Relaxed structures: AgBiSBr2

In AgBiSBr2, one S atom in 6 was replaced by P, Cl or As. All runs used one cell of 30 atoms, in which the atoms and the lattice relaxed.

AgBiSBr2 (Cmcm), relaxed in r2SCAN+D3(BJ):
{"group": "Cmcm", "cell": {"a": 4.049, "b": 13.984, "c": 9.162}, "sites": [["Ag", "4a", 0, 0, 0], ["Bi", "4c", 0, 0.2982, 0.25], ["Br", "8f", 0, 0.3492, 0.563], ["S", "4c", 0, 0.0775, 0.75]]}

AgBiSBr2 (Cmcm), relaxed in rVV10:
{"group": "Cmcm", "cell": {"a": 4.127, "b": 14.114, "c": 9.271}, "sites": [["Ag", "4a", 0, 0, 0], ["Bi", "4c", 0, 0.2961, 0.25], ["Br", "8f", 0, 0.349, 0.565], ["S", "4c", 0, 0.0778, 0.75]]}

P substituting for S in AgBiSBr2 (Cmcm), 1 in 6, relaxed in r2SCAN+D3(BJ):
{"group": "Amm2", "cell": {"a": 9.187, "b": 12.135, "c": 13.987}, "sites": [["Ag", "4c", 0.2464, 0, 0.3327], ["Ag", "8f", 0.2485, 0.163, 0.8341], ["Bi", "2a", 0, 0, 0.633], ["Bi", "2b", 0.5, 0, 0.0352], ["Bi", "4d", 0, 0.1609, 0.1373], ["Bi", "4e", 0.5, 0.1668, 0.5312], ["Br", "4c", 0.1878, 0, 0.9859], ["Br", "4c", 0.313, 0, 0.6802], ["Br", "8f", 0.1916, 0.1653, 0.4794], ["Br", "8f", 0.3139, 0.1662, 0.1847], ["P", "2a", 0, 0, 0.2659], ["S", "2b", 0.5, 0, 0.4054], ["S", "4d", 0, 0.1644, 0.7575], ["S", "4e", 0.5, 0.1642, 0.9091]]}

P substituting for S in AgBiSBr2 (Cmcm), 1 in 6, relaxed in rVV10:
{"group": "Amm2", "cell": {"a": 9.29, "b": 12.379, "c": 14.109}, "sites": [["Ag", "4c", 0.2461, 0, 0.3335], ["Ag", "8f", 0.2484, 0.1647, 0.8339], ["Bi", "2a", 0, 0, 0.6306], ["Bi", "2b", 0.5, 0, 0.0366], ["Bi", "4d", 0, 0.1602, 0.1349], ["Bi", "4e", 0.5, 0.1666, 0.5341], ["Br", "4c", 0.1861, 0, 0.9848], ["Br", "4c", 0.3149, 0, 0.6809], ["Br", "8f", 0.189, 0.1654, 0.4805], ["Br", "8f", 0.3159, 0.1663, 0.1837], ["P", "2a", 0, 0, 0.2648], ["S", "2b", 0.5, 0, 0.4068], ["S", "4d", 0, 0.165, 0.7568], ["S", "4e", 0.5, 0.1649, 0.9093]]}

Cl substituting for S in AgBiSBr2 (Cmcm), 1 in 6, relaxed in r2SCAN+D3(BJ):
{"group": "Amm2", "cell": {"a": 9.147, "b": 12.678, "c": 13.65}, "sites": [["Ag", "4c", 0.2694, 0, 0.3282], ["Ag", "8f", 0.2527, 0.1591, 0.8313], ["Bi", "2a", 0, 0, 0.6291], ["Bi", "2b", 0.5, 0, 0.0358], ["Bi", "4d", 0, 0.1861, 0.1233], ["Bi", "4e", 0.5, 0.1725, 0.5361], ["Br", "4c", 0.1872, 0, 0.9863], ["Br", "4c", 0.3115, 0, 0.6795], ["Br", "8f", 0.1882, 0.1721, 0.4828], ["Br", "8f", 0.3056, 0.1666, 0.1888], ["Cl", "2a", 0, 0, 0.2629], ["S", "2b", 0.5, 0, 0.4224], ["S", "4d", 0, 0.1616, 0.7522], ["S", "4e", 0.5, 0.1614, 0.9135]]}

Cl substituting for S in AgBiSBr2 (Cmcm), 1 in 6, relaxed in rVV10:
{"group": "Amm2", "cell": {"a": 9.257, "b": 12.843, "c": 13.826}, "sites": [["Ag", "4c", 0.2679, 0, 0.3295], ["Ag", "8f", 0.2524, 0.162, 0.8316], ["Bi", "2a", 0, 0, 0.6289], ["Bi", "2b", 0.5, 0, 0.0372], ["Bi", "4d", 0, 0.1841, 0.1203], ["Bi", "4e", 0.5, 0.1717, 0.5394], ["Br", "4c", 0.1849, 0, 0.9855], ["Br", "4c", 0.3137, 0, 0.681], ["Br", "8f", 0.1865, 0.17, 0.4828], ["Br", "8f", 0.3085, 0.1655, 0.1871], ["Cl", "2a", 0, 0, 0.2619], ["S", "2b", 0.5, 0, 0.4221], ["S", "4d", 0, 0.1636, 0.7523], ["S", "4e", 0.5, 0.1631, 0.9138]]}

As substituting for S in AgBiSBr2 (Cmcm), 1 in 6, relaxed in r2SCAN+D3(BJ):
{"group": "Amm2", "cell": {"a": 9.228, "b": 12.159, "c": 13.99}, "sites": [["Ag", "4c", 0.2573, 0, 0.3321], ["Ag", "8f", 0.2479, 0.1633, 0.8342], ["As", "2a", 0, 0, 0.2693], ["Bi", "2a", 0, 0, 0.6328], ["Bi", "2b", 0.5, 0, 0.033], ["Bi", "4d", 0, 0.1643, 0.1345], ["Bi", "4e", 0.5, 0.1683, 0.5338], ["Br", "4c", 0.1881, 0, 0.9852], ["Br", "4c", 0.3128, 0, 0.6804], ["Br", "8f", 0.1929, 0.1649, 0.4794], ["Br", "8f", 0.3124, 0.1656, 0.1843], ["S", "2b", 0.5, 0, 0.4103], ["S", "4d", 0, 0.1643, 0.7564], ["S", "4e", 0.5, 0.1651, 0.9091]]}

As substituting for S in AgBiSBr2 (Cmcm), 1 in 6, relaxed in rVV10:
{"group": "Amm2", "cell": {"a": 9.334, "b": 12.407, "c": 14.111}, "sites": [["Ag", "4c", 0.258, 0, 0.3331], ["Ag", "8f", 0.2479, 0.1648, 0.8339], ["As", "2a", 0, 0, 0.2683], ["Bi", "2a", 0, 0, 0.6305], ["Bi", "2b", 0.5, 0, 0.0345], ["Bi", "4d", 0, 0.1639, 0.1316], ["Bi", "4e", 0.5, 0.1682, 0.5369], ["Br", "4c", 0.1861, 0, 0.9842], ["Br", "4c", 0.3148, 0, 0.681], ["Br", "8f", 0.1902, 0.1647, 0.4803], ["Br", "8f", 0.3144, 0.1651, 0.1836], ["S", "2b", 0.5, 0, 0.4122], ["S", "4d", 0, 0.165, 0.7555], ["S", "4e", 0.5, 0.1659, 0.9094]]}
